Relaxed crystal structures

Sr5ZnTl4 (P4/mmm), relaxed in r2SCAN:
{"group": "P4/mmm", "cell": {"a": 4.024, "c": 20.237}, "sites": [["Sr", "1a", 0, 0, 0], ["Sr", "2g", 0, 0, 0.2031], ["Sr", "2g", 0, 0, 0.4057], ["Zn", "1d", 0.5, 0.5, 0.5], ["Tl", "2h", 0.5, 0.5, 0.1015], ["Tl", "2h", 0.5, 0.5, 0.3045]]}

BaRh2Zn3 (Cmcm), relaxed in r2SCAN:
{"group": "Cmcm", "cell": {"a": 10.286, "b": 7.83, "c": 5.772}, "sites": [["Ba", "4c", 0, 0.1592, 0.25], ["Rh", "8e", 0.303, 0, 0], ["Zn", "4c", 0, 0.5672, 0.25], ["Zn", "8g", 0.2022, 0.7709, 0.25]]}

BaRh2Zn3 (P6/mmm), relaxed in r2SCAN:
{"group": "P6/mmm", "cell": {"a": 5.842, "c": 3.83}, "sites": [["Ba", "1a", 0, 0, 0], ["Rh", "2c", "1/3", "2/3", 0], ["Zn", "3g", 0.5, 0, 0.5]]}
